Relaxed structures: amorphous In49Sn40W11 oxide

A learned potential made each cell by melting and quenching, and DFT then relaxed it at 0 K.

A cell of the glass, with its volume free (In18O67Sn14W4), relaxed in r2SCAN+rVV10:
103
Lattice="11.1021 0 0 0 11.1021 0 0 0 11.1021" pbc="T T T"
Sn 2.065 1.36 0.121
O 0.437 2.517 0.056
O 4.361 8.711 0.111
O 4.66 6.083 0.189
O 3.743 0.138 0.268
O 7.574 2.169 0.321
Sn 9.639 2.086 0.543
W 6.931 3.94 0.527
O 1.79 5.152 0.627
In 8.872 7.044 0.684
O 7.499 8.482 0.669
O 1.148 10.707 0.802
O 7.152 5.732 0.88
Sn 2.748 9.451 0.926
In 3.701 4.443 1.065
O 9.243 11.063 1.148
O 5.32 3.123 1.159
Sn 0.959 6.798 1.27
In 5.653 7.57 1.364
Sn 7.414 10.327 1.473
O 10.583 8.172 1.779
In 4.858 1.193 1.922
O 2.719 1.859 1.987
O 2.476 7.839 2.177
In 10.745 10.212 2.204
O 9.698 2.296 2.528
O 7.343 3.815 2.495
O 6.845 0.862 2.6
O 5.982 9.439 2.571
O 9.069 6.377 2.672
O 3.088 10.172 2.819
O 3.503 5.07 2.978
O 0.438 6.057 3.096
O 6.172 6.827 3.309
Sn 7.985 2.246 3.585
O 0.37 0.237 3.73
Sn 2.349 0.763 3.723
O 8.908 8.859 3.704
In 7.689 5.391 3.824
W 10.181 7.495 3.816
O 4.232 1.374 4.006
In 1.799 4.671 4.128
O 0.557 8.503 4.21
Sn 2.704 8.647 4.244
In 6.735 8.692 4.406
O 1.463 2.477 4.508
In 4.65 5.971 4.569
O 8.677 3.834 4.94
O 8.95 0.985 4.952
O 6.455 2.407 5.008
O 4.701 8.388 5.018
O 2.739 6.82 5.104
Sn 10.932 1.511 5.246
O 9.617 6.589 5.238
O 2.48 10.371 5.277
O 6.675 10.583 5.444
O 3.578 4.289 5.458
O 6.401 5.21 5.471
Sn 4.498 2.531 5.589
O 0.952 5.126 5.938
W 8.052 0.003 6.429
O 9.274 9.872 6.427
Sn 7.203 3.591 6.504
In 10.159 4.874 6.485
O 10.419 2.801 6.622
O 7.116 8.04 6.562
O 0.37 0.476 6.887
O 3.418 1.472 6.88
In 2.632 5.636 7.045
In 5.028 8.358 7.107
O 5.368 3.259 7.334
In 2.244 10.789 7.335
O 7.83 1.71 7.356
O 8.395 4.624 7.683
O 4.448 6.443 7.731
O 10.19 6.623 8.083
O 1.079 8.945 8.054
O 3.868 9.763 8.089
O 2.658 3.933 8.24
O 7.56 10.436 8.202
In 11.008 1.866 8.439
Sn 8.037 8.369 8.364
Sn 3.882 2.428 8.637
O 1.515 6.359 8.811
O 10.832 3.984 8.879
O 1.932 1.125 9.15
W 0.34 7.792 9.139
O 6.074 8.359 9.053
O 5.275 1.16 9.184
In 7.374 1.141 9.45
Sn 9.329 5.205 9.386
O 9.771 8.71 9.391
In 5.624 6.248 9.46
O 7.869 6.617 9.565
O 9.462 1.363 9.738
In 4.997 10.179 9.801
In 1.462 4.385 9.881
O 6.251 4.204 9.952
O 3.171 3.022 10.585
O 10.569 6.364 10.763
O 1.303 8.193 10.781
O 6.571 10.93 10.928
O 8.908 4.115 11.061

A cell of the glass, with its volume free (In16O64Sn14W4), relaxed in r2SCAN+rVV10:
98
Lattice="10.8237 0 0 0 10.8237 0 0 0 10.8237" pbc="T T T"
O 10.412 1.832 0.119
W 9.183 3.236 0.183
O 2.369 8.59 0.21
O 1.876 0.206 0.306
O 5.279 0.504 0.266
W 9.996 6.455 0.347
In 1.627 2.212 0.462
O 2.721 5.631 0.639
O 8.489 5.029 0.804
O 7.031 8.027 0.858
O 9.905 8.217 0.928
O 7.721 2.386 0.957
O 4.674 3.112 1.052
W 3.382 7.306 1.153
O 5.227 6.051 1.461
Sn 8.347 9.49 1.468
In 0.934 9.701 1.654
Sn 5.827 1.61 1.819
O 2.005 3.293 2.15
O 10.415 5.925 2.133
O 4.439 8.572 2.115
O 9.938 10.63 2.122
O 1.555 7.81 2.239
O 7.155 0.104 2.34
O 9.856 3.185 2.285
In 3.774 4.513 2.351
Sn 6.195 7.466 2.625
In 8.692 1.487 2.808
O 3.356 6.493 2.985
O 7.947 8.361 3.205
In 8.784 4.867 3.317
O 4.428 1.556 3.384
O 6.846 2.638 3.397
O 6.936 5.671 3.519
Sn 0.658 3.379 3.649
O 2.005 9.983 3.561
Sn 0.597 6.929 3.758
O 1.121 1.481 3.977
O 1.47 5.126 4.147
In 3.433 8.318 4.256
O 4.424 4.346 4.381
O 5.391 7.588 4.435
O 10.449 8.842 4.378
Sn 3.021 0.649 4.514
O 9.239 0.763 4.634
O 9.677 6.387 4.591
O 9.852 3.676 4.76
Sn 5.473 2.633 4.91
Sn 0.218 10.655 4.929
Sn 8.661 8.07 5.08
Sn 5.779 5.779 5.241
O 4.196 9.997 5.239
O 1.774 7.466 5.415
O 7.613 9.637 5.742
O 6.398 1.043 5.858
O 3.868 1.863 6.019
O 7.364 6.79 6.046
O 1.771 0.152 6.131
In 2.413 5.329 6.064
O 1.491 3.438 6.237
O 6.214 4.033 6.196
W 8.205 0.495 6.265
O 4.226 6.367 6.449
O 8.481 2.326 6.636
O 9.964 10.656 6.715
In 10.241 3.585 6.848
In 4.804 0.052 7.021
O 9.585 7.906 7.051
In 2.041 1.857 7.493
In 0.831 7.925 7.474
O 1.052 5.813 7.64
O 8.797 4.818 7.676
Sn 8.243 6.677 7.848
In 7.171 3.403 7.956
O 7.98 0.242 8.11
O 0.104 2.032 8.197
O 2.865 8.336 8.163
Sn 4.412 7.043 8.389
O 3.269 0.517 8.494
O 5.485 9.653 8.524
O 5.785 1.863 8.644
O 6.401 6.96 8.591
O 3.699 5.19 8.78
O 0.585 9.62 8.883
In 9.96 0.345 9.007
O 8.642 2.832 9.391
In 1.733 5.085 9.536
Sn 2.484 9.867 9.518
Sn 6.523 0.127 9.612
O 2.468 3.026 9.58
O 6.334 4.411 9.609
In 4.586 3.34 9.767
O 8.701 6.733 9.834
O 0.592 6.805 10.168
O 4.472 7.417 10.386
O 8.322 10.443 10.469
O 10.659 4.491 10.599
In 6.568 6.203 10.618

A cell of the glass, with its volume free (In18O67Sn14W4), relaxed in r2SCAN+rVV10:
103
Lattice="11.1723 0 0 0 11.1723 0 0 0 11.1723" pbc="T T T"
Sn 0.2 1.58 0.121
O 10.583 5.757 0.193
In 6.379 10.617 0.238
O 2.014 0.386 0.289
Sn 2.866 9.493 0.422
W 7.922 2.912 0.452
In 3.4 5.333 0.466
O 3.774 7.631 0.567
W 5.677 7.159 0.682
Sn 3.358 1.806 0.825
O 1.476 2.939 0.769
In 10.017 9.792 0.79
O 1.002 8.877 0.888
O 9.58 2.376 0.995
O 7.522 6.316 0.976
O 8.11 10.306 1.339
O 5.07 0.813 1.422
Sn 0.483 6.98 1.377
O 5.978 8.81 1.421
O 3.957 3.611 1.586
O 9.755 7.858 1.623
O 7.057 3.67 1.855
O 1.885 5.622 1.886
O 10.875 0.285 2.13
O 5.434 6.079 2.176
O 3.268 10.04 2.336
O 2.805 1.459 2.848
In 1.687 3.697 2.819
Sn 7.478 5.547 2.79
In 1.508 10.866 2.997
O 9.431 5.429 3.243
O 0.63 7.669 3.249
In 7.575 9.618 3.227
Sn 4.59 0.33 3.324
In 5 3.687 3.436
Sn 9.743 1.415 3.544
O 7.966 0.535 3.646
O 0.048 2.719 3.605
In 9.749 7.465 3.783
O 7.558 7.364 3.865
O 5.692 9.89 3.993
O 3.169 7.874 4.229
O 5.552 1.863 4.259
O 8.608 2.973 4.332
O 3.172 3.884 4.347
O 9.381 9.428 4.283
O 6.468 4.793 4.367
O 0.907 4.977 4.531
Sn 1.589 6.892 4.81
In 10.093 4.286 4.939
O 1.039 10.576 4.981
O 3.709 10.927 5.026
Sn 4.378 8.963 5.28
In 7.373 1.676 5.394
O 9.975 0.954 5.57
O 10.871 7.146 5.562
In 6.923 6.351 5.684
In 10.375 10.082 5.932
Sn 2.061 3.975 6.031
O 5.504 7.686 6.242
O 8.888 5.584 6.304
O 2.588 5.954 6.302
Sn 2.3 0.096 6.406
O 2.752 2.083 6.528
O 7.015 0.036 6.629
O 0.152 3.398 6.595
O 3.022 9.363 6.866
O 8.556 2.593 7.317
Sn 10.049 7.031 7.423
O 8.262 8.423 7.424
O 11.083 8.782 7.415
Sn 10.397 1.773 7.468
O 6.384 5.482 7.563
O 0.735 0.381 7.69
O 5.536 2.589 7.754
O 9.376 10.92 7.813
O 3.069 4 7.926
W 7.64 10.126 7.935
O 3.635 0.459 8.079
In 8.025 4.404 8.086
O 0.46 5.97 8.093
O 5.831 9.422 8.119
W 3.898 2.352 8.238
In 2.525 6.271 8.355
In 5.931 7.216 8.518
Sn 3.887 9.633 8.691
O 3.952 7.607 8.815
O 9.149 5.995 8.944
In 0.137 9.907 9.11
O 10.954 2.644 9.456
O 2.112 9.416 9.647
O 7.523 10.635 9.629
In 0.11 4.715 9.73
O 3.853 2.364 10.058
O 2.055 5.362 10.134
O 9.978 8.641 10.13
O 8.055 3.986 10.231
O 6.814 7.774 10.333
O 10.482 0.072 10.488
O 4.494 10.192 10.544
O 5.162 5.816 10.597
In 8.897 7.031 10.794
O 6.993 1.569 11.059

A cell of the glass, with its volume free (In18O67Sn14W4), relaxed in r2SCAN+rVV10:
103
Lattice="10.9129 0 0 0 10.9129 0 0 0 10.9129" pbc="T T T"
O 6.754 5.238 0.015
O 5.233 8.327 0.238
O 0.782 1.471 0.272
Sn 4.252 1.752 0.25
O 4.021 5.739 0.327
O 5.875 0.346 0.356
O 2.888 3.225 0.367
W 8.275 5.925 0.704
Sn 3.38 7.598 0.659
O 5.695 2.968 1.002
O 0.816 9.561 1.172
O 0.027 3.866 1.37
O 9.943 6.899 1.426
O 8.255 9.799 1.404
In 7.289 1.596 1.479
Sn 1.515 2.465 1.888
In 4.352 4.417 1.942
Sn 0.727 5.734 1.856
In 6.013 9.308 1.908
O 7.457 7.255 2.011
O 3.257 1.282 2.07
O 8.275 4.8 2.23
O 2.192 7.069 2.228
O 3.373 9.173 2.157
Sn 9.118 8.444 2.639
O 2.268 4.215 2.728
W 1.566 9.211 2.792
O 6.063 0.353 3.011
O 5.022 6.086 2.995
O 8.243 2.033 3.252
O 0.031 2.103 3.256
O 0.044 8.29 3.335
O 1.228 10.754 3.6
O 4.661 3.224 3.654
In 9.649 3.776 3.671
In 7.021 5.942 3.737
O 0.095 5.491 3.787
O 5.54 8.596 3.832
Sn 4.286 1.251 3.898
Sn 3.98 7.424 4.142
O 9.093 10.196 4.109
O 8.278 7.673 4.33
Sn 7.443 0.676 4.545
O 2.173 8.233 4.509
Sn 10.517 0.758 4.681
In 2.934 3.884 4.836
O 2.579 1.896 4.9
O 8.42 4.808 4.974
O 3.735 10.516 4.96
O 3.219 5.856 5.204
O 5.837 1.525 5.425
In 0.93 6.651 5.4
O 10.587 2.839 5.681
O 6.202 5.707 5.652
O 7.058 9.85 5.669
O 8.804 1.237 5.858
O 10.318 8.15 5.872
W 8.541 8.625 5.935
In 5.112 9.655 6.208
O 0.458 10.908 6.246
O 4.284 7.753 6.256
O 1.318 4.728 6.359
In 2.467 0.513 6.526
O 4.248 3.748 6.681
Sn 7.846 5.216 6.861
Sn 4.65 5.734 6.864
O 7.894 7.376 7.009
W 0.383 3.413 7.228
O 9.024 9.852 7.242
Sn 5.481 2.286 7.302
O 4.459 0.494 7.495
O 1.133 7.205 7.547
O 1.679 2.254 7.56
O 9.791 5.227 7.563
O 7.185 3.464 7.667
In 0.114 9.261 7.665
In 8.817 0.902 7.977
O 2.014 10.012 8.087
In 2.957 8.103 8.194
O 6.262 5.827 8.277
O 6.777 1.082 8.442
O 9.945 2.586 8.392
O 4.932 8.921 8.365
O 3.529 6.081 8.464
O 0.855 4.281 9.032
Sn 10.878 6.183 9.117
O 4.842 2.803 9.307
O 10.302 8.062 9.284
Sn 5.479 10.623 9.322
In 6.298 7.563 9.415
O 7.185 9.535 9.361
O 10.299 10.737 9.39
In 6.762 3.497 9.804
In 2.806 4.717 9.841
O 3.555 0.25 10.102
O 2.432 8.552 10.172
In 1.483 10.554 10.242
In 9.005 9.348 10.328
In 10.316 2.957 10.448
O 9.475 5.118 10.414
O 8.095 7.397 10.485
O 8.298 2.375 10.739
O 1.288 6.075 10.769

A cell of the glass, with its volume free (In16O64Sn14W4), relaxed in r2SCAN+rVV10:
98
Lattice="10.8312 0 0 0 10.8312 0 0 0 10.8312" pbc="T T T"
O 8.263 3.352 0.012
O 2.866 5.906 0.099
O 1.024 7.736 0.181
O 0.038 5.249 0.451
O 4.821 3.122 0.676
O 5.734 5.976 0.712
O 3.677 9.105 0.703
O 7.358 0.988 0.887
O 0.938 10.735 0.874
W 7.297 6.931 1.041
Sn 10.425 9.128 1.112
Sn 2.562 7.71 1.483
O 10.482 2.536 1.639
In 9.354 4.281 1.566
In 3.855 4.71 1.635
Sn 1.565 1.852 1.824
O 9.151 7.656 1.792
In 6.058 2.168 2.127
O 6.557 8.207 2.145
O 9.275 10.355 2.232
O 7.833 5.6 2.433
O 3.208 0.647 2.457
O 3.502 6.489 2.641
O 1.033 8.547 2.611
O 2.356 3.547 2.741
O 5.759 0.176 2.858
O 7.809 2.987 3.117
O 5.241 3.942 3.1
In 7.478 9.791 3.123
In 9.506 1.437 3.173
O 10.504 5.141 3.225
O 0.77 1.076 3.473
In 9.325 6.799 3.806
O 3.442 8.959 3.76
W 4.179 0.042 3.978
Sn 6.847 4.727 4.092
O 5.958 6.548 4.356
Sn 1.452 9.068 4.523
O 8.283 0.423 4.621
O 4.328 1.698 4.639
Sn 0.88 4.53 4.617
O 8.218 8.42 4.64
In 3.762 3.663 4.659
In 3.992 7.072 4.672
O 2.672 5.446 4.908
O 0.122 7.479 4.988
O 10.289 2.664 5.083
O 0.035 10.286 5.236
O 2.547 10.771 5.158
O 8.259 5.506 5.251
O 5.27 10.243 5.368
Sn 1.062 1.253 5.46
O 1.948 3.079 5.631
O 5.508 4.193 5.708
Sn 9.034 9.799 5.901
In 6.818 7.22 6.17
O 2.13 8.247 6.27
In 8.743 2.191 6.354
O 0.324 5.184 6.457
O 6.764 1.884 6.569
O 4.704 7.382 6.623
O 7.263 9.382 6.922
Sn 0.462 7.145 7.022
Sn 5.925 0.121 7.22
O 9.255 0.412 7.271
O 10.182 8.815 7.404
O 0.939 1.439 7.485
Sn 5.677 3.358 7.497
In 0.551 3.464 7.689
O 8.136 7.066 7.734
O 4.49 1.669 7.786
O 9.275 3.49 7.943
Sn 3.396 8.34 7.883
O 4.61 9.876 8.214
O 6.494 5.036 8.258
O 1.985 6.933 8.436
In 0.021 10.673 8.609
In 8.531 5.282 8.696
O 4.122 4.013 8.789
O 10.496 6.292 8.834
In 8.312 8.84 8.809
O 1.997 9.843 8.938
O 7.064 10.776 9.159
O 6.438 2.464 9.264
O 1.495 4.303 9.278
O 4.541 7.676 9.423
In 4.962 5.74 9.551
O 9.56 1.23 9.766
Sn 4.219 2.254 9.799
W 1.092 5.903 10.028
O 9.858 9.412 10.044
W 7.903 1.7 10.161
In 5.483 9.472 10.177
O 7.128 8.258 10.485
O 4.543 0.449 10.597
O 8.33 6.015 10.65
O 2.344 1.851 10.666
Sn 2.624 10.587 10.679

A cell of the glass, with its volume free (In18O66Sn15W3), relaxed in r2SCAN+rVV10:
102
Lattice="11.1196 0 0 0 11.1196 0 0 0 11.1196" pbc="T T T"
O 2.633 7.875 0.148
O 8.024 5.786 0.191
O 0.039 8.482 0.214
Sn 9.559 7.116 0.324
O 9.668 3.069 0.38
Sn 0.062 4.398 0.414
O 2.163 4.884 0.353
O 2.137 10.36 0.689
O 4.907 9.617 0.82
O 6.679 3.381 0.957
O 0.278 0.845 1.383
O 3.116 2.581 1.4
In 6.246 5.613 1.382
In 6.95 9.33 1.465
O 8.988 8.604 1.635
Sn 10.64 9.871 1.64
O 10.342 5.821 1.671
Sn 3.269 8.991 1.733
Sn 2.269 0.863 1.871
O 6.274 7.527 2.148
O 0.645 3.565 2.237
O 4.337 5.226 2.284
Sn 2.552 4.386 2.398
Sn 7.362 2.959 2.813
O 1.267 9.03 2.751
O 3.674 10.901 2.876
O 7.546 0.99 2.968
O 1.47 5.903 3.236
In 10.774 1.707 3.324
O 6.932 4.84 3.297
O 10.017 10.788 3.277
O 3.7 8.142 3.504
O 6.702 9.841 3.547
O 9.282 3.188 3.559
In 10.605 5.039 3.566
In 5.512 0.496 3.698
O 1.579 1.041 3.758
O 5.644 2.524 3.91
In 6.005 7.895 4.107
O 3.025 3.747 4.234
Sn 1.814 7.623 4.155
In 5.025 4.488 4.268
O 8.155 7.294 4.372
In 8.402 10.861 4.576
O 10.939 7.027 4.86
In 2.499 10.716 4.925
O 0.289 3.458 4.987
O 5.443 6.312 5.226
O 9.789 1.306 5.43
O 4.576 10.685 5.408
O 9.374 4.999 5.456
W 9.36 7.557 5.599
O 2.635 6.492 5.719
O 1.577 8.974 5.672
O 9.658 9.352 5.734
W 9.607 3.204 5.83
In 1.965 4.324 5.943
O 6.794 8.836 6.005
O 6.989 0.272 6.211
O 7.824 2.908 6.278
O 4.075 4.372 6.52
O 1.681 0.385 6.724
Sn 4.399 6.488 6.88
W 5.619 9.918 6.854
O 4.432 8.546 7.02
O 0.737 5.441 7.279
O 9.109 6.979 7.284
In 1.51 7.38 7.321
In 11.055 10.453 7.27
O 10.259 3.17 7.488
Sn 7.75 1.438 7.665
O 4.708 0.205 7.946
O 9.106 10.804 7.946
O 5.766 5.599 8.048
Sn 4.891 3.677 8.19
O 3.009 2.668 8.323
In 10.079 5.243 8.254
Sn 2.742 0.605 8.442
O 3.104 6.613 8.446
O 0.448 8.711 8.434
O 6.548 9.772 8.531
O 6.294 2.424 8.69
O 8.198 4.704 8.837
O 3.121 9.787 9.163
O 0.83 0.132 9.283
O 8.654 1.681 9.425
In 7.119 6.434 9.431
Sn 8.368 10.04 9.658
O 8.465 8.054 9.899
O 4.369 4.218 10.057
In 5.001 10.568 10.096
O 10.697 5.852 10.174
Sn 1.473 9.281 10.156
O 3.544 1.079 10.341
O 0.896 2.933 10.283
In 7.894 3.406 10.431
In 3.578 6.247 10.446
In 10.573 1.384 10.476
Sn 2.88 2.986 10.499
O 5.534 6.695 10.747
O 6.994 10.677 10.949
O 9.752 10.655 10.985
